Relaxed structures from a DFT study of Li on C's site in SiC (P63mc)

They can include metastable forms and reference structures, such as a clean host or a free molecule. Learned potentials proposed many of the starting structures, and made any amorphous part.

A periodic cell (C47LiSi48, charge +3), relaxed in HSE06:
96
Lattice="0 0 10.0772 9.2335 5.3309 0 0 10.6619 0" pbc="T T T"
Si 4.608 2.66 0.001
Si 4.618 7.981 0.002
Si 9.221 10.671 0.002
Li 1.371 0.794 1.299
C 1.522 2.643 1.891
C 4.617 2.665 1.892
C 3.072 5.319 1.888
C 6.167 5.341 1.882
C 1.524 7.966 1.885
C 4.603 7.99 1.892
C 7.66 7.999 1.885
C 3.05 10.657 1.891
C 6.14 10.662 1.887
C 9.222 10.652 1.893
C 7.709 13.332 1.882
Si 4.612 4.433 2.535
Si 1.53 4.46 2.537
Si 3.088 7.08 2.535
Si 6.132 7.11 2.536
Si 4.629 9.756 2.537
Si 7.676 9.795 2.536
Si 6.144 12.438 2.535
Si 9.224 12.417 2.537
Si 3.115 1.797 2.575
Si 7.604 4.39 2.571
Si 9.164 7.304 2.646
Si 1.675 9.615 2.646
C 3.075 1.775 4.44
C 1.533 4.437 4.419
C 4.612 4.437 4.418
C 7.695 4.442 4.42
C 3.072 7.1 4.419
C 6.146 7.106 4.42
C 4.609 9.77 4.42
C 7.685 9.772 4.419
C 6.149 12.437 4.418
C 9.227 12.43 4.42
C 9.22 7.114 4.459
C 1.538 9.758 4.459
Si 3.075 5.325 5.048
Si 6.135 5.337 5.044
Si 4.606 7.992 5.05
Si 6.149 10.661 5.049
Si 7.689 13.305 5.044
Si 1.55 2.678 5.063
Si 4.622 2.668 5.057
Si 9.225 5.325 5.051
Si 1.534 7.956 5.064
Si 7.658 8.011 5.064
Si 3.094 10.664 5.063
Si 9.225 10.654 5.05
C 1.532 2.666 6.942
C 4.612 2.662 6.936
C 3.071 5.325 6.932
C 6.143 5.323 6.925
C 9.223 5.324 6.944
C 1.536 7.981 6.936
C 4.609 7.991 6.932
C 7.68 8.001 6.936
C 3.075 10.655 6.942
C 6.147 10.658 6.932
C 9.226 10.657 6.932
C 7.682 13.319 6.925
Si 1.549 0.894 7.522
Si 7.657 6.232 7.517
Si 9.226 14.176 7.517
Si 6.147 3.548 7.558
Si 3.081 3.556 7.559
Si 1.534 6.203 7.565
Si 4.605 6.217 7.559
Si 3.076 8.87 7.555
Si 6.139 8.887 7.565
Si 9.22 8.89 7.555
Si 7.687 11.54 7.559
Si 4.621 11.551 7.559
C 7.656 6.229 9.44
C 9.223 14.177 9.44
C 1.536 0.886 9.456
C 6.147 3.548 9.455
C 3.078 3.556 9.456
C 1.532 6.214 9.46
C 4.611 6.212 9.456
C 3.077 8.865 9.451
C 6.147 8.881 9.46
C 9.217 8.894 9.451
C 4.618 11.548 9.456
C 7.686 11.548 9.457
Si 9.177 5.298 9.685
Si 1.526 2.728 10.034
Si 3.125 10.619 10.034
Si 3.073 5.333 10.076
Si 6.13 5.315 10.069
Si 1.546 7.981 10.069
Si 7.685 8.01 10.069
Si 6.155 10.656 10.076
Si 7.668 13.312 10.07

A periodic cell (C47LiSi48, charge +2, net moment 1 μB), relaxed in HSE06:
96
Lattice="0 0 10.0772 9.2335 5.3309 0 0 10.6619 0" pbc="T T T"
Li 1.412 0.817 1.337
C 1.546 2.669 1.894
C 4.628 2.672 1.886
C 3.074 5.333 1.883
C 6.143 5.348 1.862
C 1.521 7.999 1.888
C 4.609 7.997 1.888
C 7.688 7.981 1.889
C 3.08 10.667 1.893
C 6.15 10.655 1.884
C 9.231 10.655 1.889
C 7.701 13.304 1.862
Si 7.657 15.08 2.429
Si 4.616 4.444 2.523
Si 1.541 4.464 2.533
Si 3.086 7.098 2.528
Si 6.142 7.109 2.524
Si 4.633 9.763 2.533
Si 7.69 9.785 2.529
Si 6.155 12.436 2.523
Si 9.227 12.426 2.525
Si 3.131 1.809 2.576
Si 9.214 7.284 2.665
Si 1.68 9.666 2.662
C 7.723 4.46 4.341
C 3.082 1.78 4.443
C 1.542 4.441 4.42
C 4.62 4.442 4.407
C 0.004 7.103 4.41
C 3.078 7.106 4.414
C 6.154 7.114 4.41
C 4.617 9.777 4.42
C 7.693 9.775 4.415
C 6.156 12.442 4.408
C 9.232 7.133 4.482
C 1.557 9.761 4.479
Si -0.001 0 5.039
Si 3.084 5.33 5.042
Si 6.159 5.336 5.01
Si 4.614 7.996 5.044
Si 6.158 10.667 5.042
Si 9.232 10.66 5.044
Si 7.7 13.329 5.01
Si 1.556 2.681 5.077
Si 4.631 2.674 5.051
Si 1.542 7.964 5.065
Si 7.668 8.016 5.067
Si 3.1 10.669 5.076
C 4.614 2.663 6.931
C 3.071 5.323 6.926
C 6.151 5.322 6.9
C 9.218 5.322 6.924
C 1.537 7.982 6.934
C 4.612 7.994 6.926
C 7.681 8.002 6.937
C 6.146 10.659 6.926
C 9.228 10.658 6.927
C 7.685 13.327 6.899
C 1.533 2.658 6.958
C 3.07 10.66 6.957
Si 6.152 3.551 7.545
Si 4.609 6.214 7.542
Si 7.669 6.221 7.523
Si 7.687 11.546 7.543
Si 9.223 14.191 7.523
Si 1.519 0.876 7.561
Si 3.081 3.553 7.559
Si 1.534 6.208 7.563
Si 3.075 8.87 7.556
Si 6.143 8.886 7.564
Si 9.221 8.889 7.557
Si 4.618 11.553 7.559
C 6.146 3.548 9.444
C 4.595 6.214 9.439
C 7.635 6.228 9.418
C 7.678 11.533 9.44
C 9.211 14.157 9.417
C 1.487 0.858 9.494
C 3.073 3.55 9.455
C 1.527 6.213 9.459
C 3.072 8.865 9.451
C 6.146 8.877 9.46
C 9.213 8.889 9.452
C 4.61 11.547 9.455
Si 1.52 2.71 10.038
Si 3.106 10.623 10.037
Si 9.08 15.901 9.951
Si 4.609 2.661 10.073
Si 3.066 5.331 10.072
Si 6.115 5.325 10.053
Si 1.531 7.987 10.066
Si 4.613 7.982 10.074
Si 7.684 7.992 10.069
Si 6.148 10.65 10.072
Si 9.219 10.665 10.074
Si 7.669 13.294 10.053

A periodic cell (C47LiSi48, charge +1), relaxed in HSE06:
96
Lattice="0 0 10.0772 9.2335 5.3309 0 0 10.6619 0" pbc="T T T"
Si 4.607 2.66 0.003
Si 3.057 5.332 0.003
Si 1.516 7.995 0
Si 7.682 7.976 -0.001
Si 6.144 10.642 0.001
Si 9.211 10.658 -0.001
Si 8.959 15.832 0.041
Li 1.444 0.837 1.334
C 1.56 2.683 1.903
C 4.632 2.675 1.892
C 0 5.32 1.89
C 3.063 5.346 1.891
C 6.11 5.349 1.855
C 7.714 7.947 1.899
C 1.507 8.039 1.9
C 4.608 8.001 1.89
C 6.156 10.64 1.89
C 3.102 10.674 1.903
C 7.687 13.275 1.855
Si 7.704 15.107 2.27
Si 1.541 4.459 2.535
Si 4.61 4.453 2.519
Si 3.074 7.12 2.53
Si 6.144 7.101 2.519
Si 4.629 9.767 2.534
Si 7.702 9.761 2.529
Si 6.16 12.426 2.518
Si 9.223 12.431 2.52
Si 3.138 1.813 2.578
Si 0.03 1.872 2.682
Si 1.637 9.752 2.681
C 7.746 15.132 4.276
C 1.546 4.44 4.426
C 4.624 4.442 4.406
C 0.007 7.104 4.409
C 3.081 7.106 4.419
C 6.157 7.115 4.408
C 4.617 9.78 4.425
C 7.695 9.776 4.418
C 6.159 12.444 4.406
C 0.006 1.809 4.509
C 3.083 1.78 4.45
C 1.569 9.762 4.509
Si 0 0 5.039
Si 0.003 5.33 5.042
Si 3.086 5.329 5.042
Si 6.182 5.329 4.984
Si 4.618 7.999 5.041
Si 6.158 10.668 5.041
Si 7.706 13.349 4.984
Si 1.555 2.681 5.093
Si 4.631 2.673 5.051
Si 1.546 7.969 5.068
Si 7.675 8.015 5.068
Si 3.099 10.668 5.092
C 4.611 2.662 6.933
C 3.07 5.32 6.927
C 6.151 5.318 6.884
C 1.536 7.976 6.939
C 4.61 7.992 6.926
C 7.676 8.002 6.939
C 6.142 10.659 6.927
C 9.227 10.657 6.926
C 7.682 13.329 6.884
C 9.208 15.977 6.929
C 1.533 2.65 6.976
C 3.062 10.663 6.975
Si 4.61 6.211 7.537
Si 7.666 6.217 7.532
Si 7.684 11.547 7.537
Si 6.153 14.213 7.54
Si 9.218 14.19 7.532
Si 3.076 3.549 7.569
Si 1.531 6.206 7.569
Si 3.072 8.87 7.562
Si 6.141 8.883 7.568
Si 9.218 8.885 7.562
Si 1.496 11.525 7.596
Si 4.613 11.55 7.568
C 6.14 3.544 9.441
C 4.579 6.213 9.431
C 7.615 6.225 9.409
C 7.669 11.519 9.431
C 9.2 14.141 9.408
C 1.447 0.836 9.524
C 3.068 3.548 9.463
C 1.519 6.212 9.466
C 3.064 8.867 9.457
C 6.14 8.87 9.466
C 9.211 8.882 9.457
C 4.606 11.545 9.462
Si 1.515 2.695 10.049
Si 6.097 5.33 10.05
Si 3.09 10.627 10.048
Si 4.602 7.979 10.076
Si 7.665 13.275 10.05

A periodic cell (C47LiSi48, net moment 1 μB), relaxed in HSE06:
96
Lattice="0 0 10.0772 9.2335 5.3309 0 0 10.6619 0" pbc="T T T"
Si 4.606 2.659 0.004
Si 3.059 5.321 0.006
Si 1.518 7.979 0.005
Si 4.6 7.981 0.003
Si 7.669 7.987 0.005
Si 6.137 10.65 0.006
Si 9.212 10.654 0.003
Si 8.95 5.169 0.052
Li 1.378 0.797 1.375
C 1.543 2.672 1.912
C 4.628 2.672 1.891
C 3.087 5.319 1.892
C 6.147 5.358 1.859
C 1.552 7.951 1.895
C 4.604 8.002 1.891
C 7.661 8.031 1.895
C 9.232 10.648 1.891
C 3.082 10.661 1.912
C 6.147 10.675 1.892
C 7.713 13.303 1.859
Si 7.825 15.174 2.252
Si 1.543 4.444 2.533
Si 4.639 4.447 2.516
Si 0.003 7.093 2.513
Si 3.087 7.088 2.525
Si 6.145 7.117 2.513
Si 4.618 9.776 2.533
Si 7.681 9.791 2.525
Si 6.17 12.454 2.515
Si 3.119 1.801 2.573
Si 9.17 7.191 2.645
Si 1.571 9.676 2.649
C 7.758 4.479 4.285
C 3.082 1.779 4.45
C 1.548 4.443 4.427
C 4.632 4.442 4.406
C 0.013 7.104 4.406
C 3.087 7.101 4.418
C 6.16 7.12 4.406
C 4.622 9.781 4.427
C 7.693 9.785 4.418
C 6.163 12.451 4.406
C 0 1.818 4.502
C 1.575 9.751 4.505
Si 0.013 0.007 5.032
Si 4.632 2.674 5.047
Si 0.003 5.333 5.039
Si 3.093 5.327 5.04
Si 6.192 5.332 4.979
Si 4.621 7.997 5.039
Si 6.16 10.676 5.04
Si 7.714 13.358 4.979
Si 1.546 2.678 5.082
Si 1.553 7.971 5.065
Si 7.681 8.02 5.064
Si 3.093 10.661 5.083
C 4.612 2.662 6.933
C 3.072 5.317 6.927
C 6.155 5.322 6.884
C 9.213 5.319 6.929
C 1.538 7.973 6.937
C 4.608 7.993 6.927
C 7.674 8.007 6.936
C 6.141 10.663 6.927
C 9.227 10.655 6.927
C 7.687 13.331 6.884
C 1.531 2.65 6.974
C 3.061 10.662 6.974
Si 6.157 3.554 7.54
Si 4.612 6.21 7.539
Si 7.671 6.221 7.533
Si 7.684 11.55 7.539
Si 9.224 14.194 7.534
Si 1.496 0.863 7.606
Si 3.075 3.545 7.569
Si 1.533 6.204 7.567
Si 3.069 8.87 7.566
Si 6.14 8.886 7.566
Si 9.217 8.883 7.565
Si 4.609 11.551 7.57
C 6.143 3.546 9.442
C 4.579 6.211 9.434
C 7.612 6.237 9.402
C 7.669 11.521 9.434
C 9.207 14.136 9.404
C 1.446 0.835 9.54
C 3.063 3.539 9.463
C 1.522 6.201 9.46
C 3.061 8.864 9.459
C 6.131 8.879 9.46
C 9.207 8.88 9.459
C 4.596 11.544 9.463
Si 1.507 2.685 10.07
Si 6.108 5.334 10.058
Si 3.079 10.624 10.07
Si 7.674 13.283 10.057

A periodic cell (C47LiSi48, charge -1), relaxed in HSE06:
96
Lattice="0 0 10.0772 9.2335 5.3309 0 0 10.6619 0" pbc="T T T"
Si 1.557 2.696 0.001
Si 4.611 2.697 0.008
Si 0 5.349 0.009
Si 3.066 5.359 0.014
Si 6.146 5.37 0.008
Si 1.556 8.043 0.008
Si 4.621 8.03 0.009
Si 7.679 8.024 0.002
Si 3.087 10.699 0.006
Si 6.165 10.688 0.013
Si 7.673 13.369 0.006
Li 9.229 14.617 1.416
C 1.531 2.598 1.861
C 4.634 2.687 1.894
C 3.018 5.335 1.897
C 6.041 5.362 1.894
C 7.702 7.918 1.862
C 4.599 8.017 1.895
C 1.523 8.076 1.922
C 3.19 10.692 1.891
C 6.213 10.665 1.897
C 9.23 10.667 1.893
C 7.702 13.401 1.92
Si 0.011 1.226 2.294
Si 3.089 1.795 2.502
Si 1.499 4.377 2.503
Si 4.559 4.46 2.52
Si 3.05 7.136 2.529
Si 6.141 7.125 2.504
Si 7.73 9.705 2.506
Si 4.668 9.787 2.52
Si 6.178 12.461 2.527
Si 9.228 12.442 2.56
Si 7.571 4.609 2.658
Si 1.658 9.956 2.663
C 9.232 7.03 4.35
C 1.524 4.43 4.401
C 4.596 4.445 4.416
C 3.072 7.107 4.424
C 6.145 7.104 4.407
C 4.636 9.774 4.417
C 7.707 9.759 4.403
C 3.087 12.433 4.405
C 6.159 12.438 4.422
C 9.232 12.451 4.445
C 7.645 4.433 4.521
C 1.586 9.763 4.521
Si 1.508 2.63 4.98
Si 4.612 2.669 5.036
Si 0 5.324 5.038
Si 3.057 5.326 5.036
Si 4.62 7.998 5.038
Si 7.725 7.96 4.981
Si 6.176 10.656 5.033
Si 6.119 5.338 5.069
Si 1.553 7.997 5.079
Si -0.001 10.656 5.062
Si 3.113 10.669 5.07
Si 7.679 13.33 5.077
C 0 0.015 6.948
C 1.538 2.684 6.885
C 4.618 2.683 6.928
C -0.001 5.345 6.931
C 3.065 5.352 6.928
C 6.125 5.35 6.939
C 4.616 8.015 6.929
C 7.697 8.015 6.886
C 3.108 10.681 6.939
C 6.167 10.68 6.926
C 1.533 8.012 6.968
C 7.698 13.341 6.966
Si 1.56 0.92 7.522
Si 0.002 3.559 7.543
Si 3.071 3.571 7.547
Si 7.675 6.25 7.521
Si 6.166 8.901 7.548
Si 6.15 3.577 7.567
Si 1.532 6.236 7.576
Si 4.601 6.244 7.572
Si 3.084 8.908 7.567
Si 4.634 11.573 7.571
Si 7.701 11.564 7.576
Si 9.232 14.254 7.599
C 1.604 0.959 9.377
C 0.002 3.576 9.444
C 3.086 3.598 9.441
C 7.633 6.29 9.376
C 6.152 8.926 9.443
C 6.147 3.591 9.461
C 1.531 6.261 9.471
C 4.601 6.254 9.464
C 3.087 8.92 9.46
C 4.634 11.584 9.463
C 7.703 11.587 9.47
C 9.232 14.312 9.509
Si 0 0.266 10.028

A periodic cell (C47LiSi48, charge -3), relaxed in HSE06:
96
Lattice="0 0 10.0772 9.2335 5.3309 0 0 10.6619 0" pbc="T T T"
Si 3.078 5.338 0.018
Si 6.157 5.338 0.029
Si 1.514 8.002 0.017
Si 4.61 7.991 0.008
Si 7.688 7.971 0.018
Si 6.164 10.659 0.018
Si 9.226 10.659 0.008
Si 4.626 13.332 0.008
Si 7.7 13.324 0.028
Si 9.066 15.893 0.277
Li 1.508 11.532 1.266
C 1.554 2.671 1.886
C 4.631 2.674 1.892
C 3.066 5.313 1.901
C 6.121 5.342 1.896
C 1.541 7.929 1.892
C 4.59 7.998 1.893
C 7.638 8.031 1.894
C 9.223 10.638 1.892
C 3.093 10.673 1.885
C 6.137 10.66 1.901
C 7.686 13.294 1.895
Si 7.924 4.575 2.397
Si 3.114 1.798 2.547
Si 1.523 4.407 2.513
Si 4.629 4.452 2.516
Si 9.076 6.908 2.508
Si 3.063 7.095 2.517
Si 6.135 7.095 2.51
Si 1.285 9.735 2.505
Si 4.579 9.777 2.513
Si 7.676 9.767 2.518
Si 6.171 12.446 2.514
Si 9.212 12.428 2.508
C 3.071 1.772 4.432
C 1.533 4.439 4.415
C 4.604 4.436 4.416
C 7.676 4.433 4.425
C 3.074 7.101 4.418
C 6.148 7.104 4.415
C 9.215 7.115 4.449
C 1.536 9.754 4.447
C 4.612 9.769 4.415
C 7.688 9.773 4.418
C 6.144 12.431 4.414
C 9.226 12.435 4.414
Si 1.509 2.659 5.035
Si 4.615 2.664 5.039
Si 3.073 5.327 5.035
Si 6.167 5.309 5.023
Si 9.212 5.318 5.032
Si 1.535 7.999 5.04
Si 4.614 7.99 5.033
Si 7.695 7.991 5.041
Si 3.058 10.637 5.034
Si 6.151 10.659 5.035
Si 9.228 10.663 5.032
Si 7.682 13.348 5.022
C 1.532 2.661 6.931
C 4.614 2.663 6.928
C 3.073 5.324 6.927
C 6.144 5.331 6.924
C 9.227 5.327 6.935
C 1.533 7.982 6.93
C 4.614 7.994 6.926
C 7.68 7.998 6.931
C 3.072 10.657 6.93
C 6.15 10.66 6.926
C 9.23 10.659 6.925
C 7.688 13.318 6.923
Si 3.073 3.547 7.561
Si 6.161 3.557 7.561
Si 1.535 6.215 7.568
Si 4.616 6.216 7.564
Si 7.691 6.212 7.574
Si 3.068 8.878 7.554
Si 6.151 8.883 7.569
Si 9.224 8.879 7.554
Si 1.525 11.54 7.593
Si 4.611 11.548 7.56
Si 7.693 11.551 7.564
Si 9.226 14.216 7.573
C 3.097 3.576 9.449
C 7.657 6.228 9.434
C 3.076 8.874 9.448
C 9.223 8.887 9.449
C 1.589 11.578 9.436
C 4.646 11.555 9.448
C 9.223 14.177 9.433
C 6.159 3.556 9.457
C 1.538 6.211 9.459
C 4.604 6.222 9.453
C 6.148 8.887 9.46
C 7.691 11.538 9.452
Si 1.549 2.701 10.046
Si 3.115 10.652 10.046

A periodic cell (C47LiSi48, charge -2, net moment 1 μB), relaxed in HSE06:
96
Lattice="0 0 10.0772 9.2335 5.3309 0 0 10.6619 0" pbc="T T T"
Si 4.617 2.665 0.009
Si 3.071 5.325 0.015
Si 6.142 5.336 0.014
Si 1.516 7.984 0.013
Si 4.603 7.983 0.007
Si 7.673 7.982 0.013
Si 6.146 10.659 0.015
Si 9.215 10.656 0.007
Si 7.692 13.311 0.012
Si 9.019 5.208 0.121
Li 1.399 0.809 1.33
C 1.525 2.656 1.906
C 4.625 2.671 1.892
C 3.086 5.298 1.899
C 6.168 5.353 1.88
C 1.563 7.901 1.891
C 4.594 8 1.893
C 7.626 8.064 1.893
C 9.225 10.638 1.892
C 3.054 10.653 1.908
C 6.127 10.682 1.899
C 7.716 13.318 1.878
Si 8.02 15.272 2.323
Si 1.531 4.416 2.521
Si 4.661 4.451 2.511
Si 3.084 7.072 2.518
Si 6.138 7.105 2.507
Si 4.584 9.778 2.521
Si 7.665 9.796 2.519
Si 9.221 12.422 2.505
Si 6.182 12.47 2.51
Si 3.103 1.792 2.556
Si 9.068 7.052 2.578
Si 1.381 9.65 2.583
C 3.075 1.776 4.439
C 1.542 4.441 4.419
C 4.625 4.439 4.409
C 7.727 4.461 4.376
C 0.004 7.104 4.409
C 3.084 7.096 4.417
C 6.155 7.114 4.41
C 4.615 9.777 4.42
C 7.687 9.785 4.417
C 6.156 12.447 4.408
C 9.222 7.14 4.481
C 1.56 9.748 4.482
Si -0.001 0 5.041
Si 4.624 2.669 5.04
Si -0.001 5.334 5.033
Si 3.088 5.323 5.035
Si 6.191 5.318 4.998
Si 4.619 7.994 5.034
Si 6.153 10.674 5.035
Si 7.701 13.364 4.998
Si 1.526 2.671 5.059
Si 1.547 7.982 5.052
Si 7.687 8.011 5.052
Si 3.075 10.648 5.059
C 4.614 2.663 6.931
C 3.075 5.319 6.926
C 6.148 5.327 6.902
C 9.225 5.326 6.938
C 1.539 7.971 6.932
C 4.61 7.992 6.926
C 7.673 8.008 6.932
C 6.144 10.664 6.926
C 9.227 10.658 6.925
C 7.688 13.321 6.901
C 1.532 2.659 6.952
C 3.068 10.659 6.952
Si 7.679 6.22 7.547
Si 9.227 14.201 7.547
Si 1.514 0.874 7.599
Si 3.075 3.546 7.567
Si 6.161 3.556 7.551
Si 1.535 6.205 7.569
Si 4.616 6.211 7.554
Si 3.068 8.873 7.561
Si 6.141 8.887 7.569
Si 9.219 8.882 7.56
Si 4.608 11.55 7.567
Si 7.688 11.553 7.553
C 4.594 6.213 9.446
C 7.633 6.239 9.405
C 7.678 11.532 9.445
C 9.22 14.152 9.405
C 1.516 0.875 9.479
C 3.076 3.551 9.459
C 6.152 3.551 9.45
C 1.531 6.199 9.46
C 3.066 8.867 9.455
C 6.135 8.887 9.46
C 9.213 8.883 9.454
C 4.613 11.549 9.46
Si 1.522 2.686 10.065
Si 3.086 10.636 10.066

A periodic cell (C47LiSi48, charge +1, net moment 2 μB), relaxed in HSE06:
96
Lattice="0 0 10.0772 9.2335 5.3309 0 0 10.6619 0" pbc="T T T"
Si 4.606 2.659 0.001
Si 3.066 5.322 0.003
Si 1.529 7.973 -0.001
Si 4.605 7.981 0.002
Si 6.14 10.655 0.003
Si 9.214 10.659 0.002
Li 1.328 0.772 1.385
C 1.531 2.663 1.905
C 4.622 2.667 1.889
C 3.094 5.312 1.889
C 6.18 5.351 1.866
C 1.557 7.923 1.888
C 4.604 7.996 1.891
C 7.641 8.051 1.887
C 9.228 10.648 1.89
C 3.056 10.652 1.907
C 6.139 10.683 1.889
C 7.721 13.326 1.865
Si 7.79 15.144 2.397
Si 1.543 4.448 2.532
Si 4.644 4.438 2.52
Si 0.003 7.085 2.518
Si 3.096 7.072 2.527
Si 6.142 7.12 2.518
Si 4.617 9.771 2.532
Si 7.669 9.807 2.527
Si 6.163 12.46 2.52
Si 3.109 1.796 2.572
Si 9.136 7.263 2.635
Si 1.599 9.608 2.644
C 7.742 15.13 4.338
C 3.078 1.776 4.445
C 1.544 4.441 4.423
C 4.629 4.439 4.408
C 0.008 7.102 4.41
C 3.084 7.097 4.418
C 6.156 7.117 4.41
C 4.617 9.777 4.423
C 7.689 9.784 4.418
C 6.16 12.45 4.408
C 9.225 7.14 4.483
C 1.563 9.748 4.488
Si 0.011 0.006 5.04
Si 4.628 2.671 5.049
Si 0 5.33 5.042
Si 3.088 5.324 5.042
Si 6.174 5.335 5.001
Si 4.616 7.995 5.042
Si 6.154 10.673 5.042
Si 7.708 13.34 5.002
Si 1.545 2.678 5.073
Si 1.549 7.963 5.066
Si 7.673 8.02 5.064
Si 3.092 10.66 5.074
C 3.073 5.318 6.928
C 6.153 5.322 6.896
C 9.219 5.323 6.931
C 1.537 7.974 6.938
C 4.609 7.991 6.928
C 7.676 8.005 6.936
C 6.142 10.663 6.928
C 9.226 10.657 6.928
C 4.612 13.324 6.933
C 7.686 13.328 6.897
C 1.531 2.655 6.962
C 3.065 10.658 6.962
Si 6.154 3.552 7.545
Si 4.611 6.21 7.546
Si 7.67 6.224 7.528
Si 7.684 11.548 7.546
Si 9.225 14.192 7.529
Si 1.514 0.873 7.578
Si 3.077 3.548 7.565
Si 1.534 6.201 7.565
Si 3.071 8.869 7.562
Si 6.138 8.888 7.565
Si 9.218 8.886 7.561
Si 4.611 11.551 7.566
C 6.144 3.546 9.446
C 4.593 6.21 9.443
C 7.628 6.235 9.413
C 7.674 11.532 9.443
C 9.213 14.153 9.416
C 1.474 0.852 9.513
C 3.066 3.541 9.46
C 1.526 6.2 9.458
C 3.065 8.863 9.456
C 6.133 8.883 9.457
C 9.209 8.884 9.456
C 4.597 11.545 9.461
Si 9.057 5.234 9.989
Si 1.511 2.695 10.061
Si 6.12 5.328 10.061
Si 7.669 8 10.075
Si 3.086 10.621 10.063
Si 7.674 13.296 10.06

A periodic cell (C47LiSi48, charge +3), relaxed in DD-RSH-CAM:
96
Lattice="0 0 10.0772 9.2335 5.3309 0 0 10.6619 0" pbc="T T T"
Si 4.607 2.66 0.001
Si 4.619 7.981 0.002
Si 9.221 10.671 0.002
Li 1.374 0.795 1.298
C 1.523 2.644 1.89
C 4.617 2.665 1.892
C 3.071 5.32 1.887
C 6.165 5.341 1.881
C 1.524 7.965 1.885
C 4.604 7.99 1.892
C 7.659 7.999 1.884
C 3.052 10.658 1.89
C 6.14 10.661 1.887
C 9.222 10.653 1.893
C 7.708 13.33 1.882
Si 4.61 4.432 2.536
Si 1.53 4.46 2.537
Si 3.088 7.08 2.536
Si 6.132 7.11 2.537
Si 4.629 9.756 2.538
Si 7.676 9.795 2.536
Si 6.143 12.437 2.536
Si 9.224 12.417 2.537
Si 3.114 1.797 2.576
Si 7.599 4.388 2.572
Si 9.165 7.305 2.646
Si 1.677 9.615 2.645
C 3.075 1.775 4.441
C 1.532 4.437 4.42
C 4.611 4.437 4.419
C 7.694 4.441 4.422
C 3.072 7.1 4.42
C 6.145 7.106 4.42
C 4.609 9.77 4.42
C 7.685 9.772 4.42
C 6.149 12.436 4.418
C 9.227 12.43 4.421
C 9.22 7.114 4.46
C 1.538 9.758 4.459
Si 3.074 5.325 5.048
Si 6.134 5.337 5.044
Si 9.224 5.325 5.049
Si 4.606 7.992 5.05
Si 6.149 10.661 5.049
Si 7.689 13.304 5.044
Si 1.55 2.678 5.062
Si 4.622 2.668 5.057
Si 1.534 7.956 5.063
Si 7.657 8.011 5.063
Si 3.095 10.664 5.062
Si 9.225 10.654 5.05
C 1.532 2.666 6.942
C 4.612 2.662 6.937
C 3.071 5.325 6.932
C 6.143 5.323 6.925
C 9.223 5.324 6.943
C 1.537 7.981 6.936
C 4.609 7.991 6.932
C 7.68 8.001 6.936
C 3.075 10.655 6.942
C 6.147 10.658 6.933
C 9.226 10.657 6.932
C 7.682 13.319 6.925
Si 1.549 0.893 7.521
Si 7.657 6.231 7.517
Si 9.226 14.176 7.517
Si 6.148 3.548 7.558
Si 3.081 3.556 7.559
Si 1.534 6.203 7.565
Si 4.605 6.217 7.559
Si 3.076 8.87 7.554
Si 6.139 8.887 7.565
Si 9.221 8.89 7.555
Si 7.687 11.54 7.559
Si 4.621 11.551 7.559
C 7.656 6.229 9.44
C 9.223 14.177 9.441
C 1.538 0.887 9.456
C 6.146 3.548 9.455
C 3.078 3.556 9.456
C 1.532 6.215 9.46
C 4.611 6.212 9.456
C 3.078 8.865 9.45
C 6.148 8.881 9.46
C 9.217 8.895 9.45
C 4.619 11.548 9.456
C 7.686 11.548 9.457
Si 9.178 5.299 9.686
Si 1.526 2.728 10.034
Si 3.125 10.618 10.034
Si 3.073 5.334 10.076
Si 6.13 5.315 10.069
Si 1.546 7.982 10.068
Si 7.686 8.01 10.068
Si 6.155 10.655 10.076
Si 7.668 13.312 10.069

A periodic cell (C47LiSi48, charge +2, net moment 1 μB), relaxed in DD-RSH-CAM:
96
Lattice="0 0 10.0772 9.2335 5.3309 0 0 10.6619 0" pbc="T T T"
Li 1.414 0.819 1.336
C 1.547 2.669 1.893
C 4.627 2.672 1.887
C 3.073 5.333 1.883
C 6.141 5.348 1.862
C 1.521 7.997 1.887
C 4.609 7.997 1.888
C 7.686 7.982 1.888
C 3.081 10.668 1.892
C 6.15 10.655 1.884
C 9.231 10.655 1.889
C 7.7 13.302 1.863
Si 7.653 15.077 2.432
Si 4.615 4.444 2.524
Si 1.54 4.463 2.533
Si 3.087 7.098 2.529
Si 6.141 7.109 2.525
Si 4.633 9.763 2.533
Si 7.69 9.786 2.53
Si 6.154 12.435 2.524
Si 9.226 12.425 2.526
Si 3.13 1.808 2.576
Si 9.213 7.286 2.664
Si 1.682 9.665 2.661
C 7.722 4.459 4.344
C 3.082 1.78 4.443
C 1.542 4.441 4.42
C 4.62 4.442 4.408
C 0.004 7.103 4.411
C 3.078 7.106 4.415
C 6.154 7.115 4.41
C 4.617 9.776 4.42
C 7.693 9.775 4.415
C 6.156 12.442 4.409
C 9.231 7.132 4.482
C 1.557 9.761 4.478
Si -0.001 0 5.038
Si 3.084 5.33 5.042
Si 6.158 5.337 5.011
Si 4.614 7.996 5.044
Si 6.158 10.667 5.042
Si 9.232 10.66 5.044
Si 7.7 13.327 5.01
Si 1.556 2.681 5.076
Si 4.63 2.674 5.051
Si 1.542 7.964 5.064
Si 7.668 8.016 5.066
Si 3.1 10.669 5.075
C 4.614 2.663 6.931
C 3.071 5.323 6.926
C 6.151 5.322 6.901
C 9.218 5.322 6.923
C 1.537 7.982 6.934
C 4.612 7.994 6.926
C 7.681 8.002 6.937
C 6.147 10.659 6.926
C 9.228 10.658 6.927
C 7.684 13.327 6.9
C 1.534 2.658 6.957
C 3.07 10.66 6.956
Si 6.152 3.551 7.545
Si 4.609 6.214 7.543
Si 7.67 6.221 7.523
Si 7.687 11.546 7.544
Si 9.223 14.192 7.522
Si 3.081 3.553 7.56
Si 1.534 6.208 7.563
Si 3.075 8.87 7.556
Si 6.143 8.885 7.564
Si 9.221 8.889 7.556
Si 1.519 11.538 7.56
Si 4.619 11.553 7.559
C 6.146 3.548 9.445
C 4.596 6.213 9.44
C 7.635 6.228 9.418
C 7.679 11.533 9.441
C 9.212 14.157 9.417
C 1.489 0.859 9.493
C 3.073 3.55 9.455
C 1.528 6.213 9.46
C 3.073 8.865 9.451
C 6.146 8.877 9.46
C 9.214 8.89 9.451
C 4.611 11.548 9.455
Si 9.082 15.903 9.948
Si 1.52 2.71 10.038
Si 3.107 10.623 10.037
Si 4.609 2.661 10.073
Si 3.066 5.331 10.072
Si 6.116 5.325 10.054
Si 1.531 7.988 10.066
Si 4.613 7.982 10.073
Si 7.685 7.993 10.068
Si 6.149 10.65 10.072
Si 9.219 10.665 10.074
Si 7.67 13.294 10.054
